Relaxed structures: Fm-3m NaI(100) on I-42m Cu2CdSnTe4(001)

2 cells of NaI(100) on 1 of Cu2CdSnTe4(001), with [010] along [100]; the film is strained by −2.6% and −2.6% in the plane and +1.4% along its normal. The learned potential PET-MAD placed the film on the substrate, for up to three pairs of terminations. DFT then relaxed up to 6 Å on each side of the interface, with the rest of the substrate held and the rest of the film rigid, and the same atoms of each slab alone.

The interface (4 Cd, 8 Cu, 12 I, 12 Na, 4 Sn and 16 Te atoms), relaxed in r2SCAN+rVV10:
56
Lattice="6.2137 0 0 0 6.2137 0 0 0 56" pbc="T T F"
Cu 3.115 0.028 7.396
Te 4.884 1.679 7.39
Te 1.371 4.562 7.39
Cd 3.104 3.095 9.098
Sn 6.209 6.207 9.17
Te 1.55 1.54 10.907
Te 4.655 4.668 10.906
Cu 3.107 0 12.233
Cu 0 3.107 12.233
Te 4.648 1.566 13.567
Te 1.566 4.648 13.567
Cd 0 0 15.321
Sn 3.107 3.107 15.321
Te 1.566 1.566 17.075
Te 4.648 4.648 17.075
Cu 3.107 0 18.409
Cu 0 3.107 18.409
Te 4.673 1.541 19.742
Te 1.541 4.673 19.742
Sn 0 0 21.496
Cd 3.107 3.107 21.496
Te 1.541 1.541 23.25
Te 4.673 4.673 23.25
Cu 3.107 0 24.584
Cu 0 3.107 24.584
Te 4.641 1.578 25.91
Te 1.561 4.644 25.898
Cd 6.202 6.205 27.642
Sn 3.079 3.1 27.655
Te 1.708 1.405 29.382
Te 4.559 4.713 29.367
Cu 6.039 2.85 30.083
I 4.848 1.683 32.358
I 1.558 4.754 32.471
Na 1.754 1.653 32.564
Na 4.649 4.79 32.553
Na 1.618 4.777 35.646
I 1.679 1.671 35.723
Na 4.792 1.692 35.659
I 4.729 4.796 35.719
Na 1.648 1.679 38.931
I 4.755 1.679 38.931
I 1.648 4.786 38.931
Na 4.755 4.786 38.931
I 1.648 1.679 42.165
Na 4.755 1.679 42.165
Na 1.648 4.786 42.165
I 4.755 4.786 42.165
Na 1.657 1.684 45.425
I 4.76 1.681 45.351
I 1.654 4.788 45.351
Na 4.764 4.791 45.425
Na 4.764 1.685 48.47
Na 1.657 4.792 48.47
I 1.658 1.684 48.675
I 4.764 4.791 48.675

The strained slab of Fm-3m NaI(100) alone (12 I and 12 Na atoms), relaxed in r2SCAN+rVV10:
24
Lattice="6.2137 0 0 0 6.2137 0 0 0 30.24" pbc="T T F"
I 4.761 1.682 7.001
I 1.653 4.787 6.996
Na 1.646 1.682 7.198
Na 4.76 4.791 7.195
Na 4.76 1.672 10.234
Na 1.652 4.785 10.222
I 1.651 1.68 10.314
I 4.756 4.785 10.313
Na 1.644 1.679 13.501
I 4.751 1.679 13.501
I 1.644 4.785 13.501
Na 4.751 4.785 13.501
I 1.644 1.679 16.735
Na 4.751 1.679 16.735
Na 1.644 4.785 16.735
I 4.751 4.785 16.735
I 4.756 1.681 19.921
I 1.649 4.788 19.921
Na 1.653 1.683 19.994
Na 4.76 4.79 19.994
Na 4.76 1.685 23.04
Na 1.653 4.792 23.04
I 1.653 1.684 23.244
I 4.76 4.791 23.244
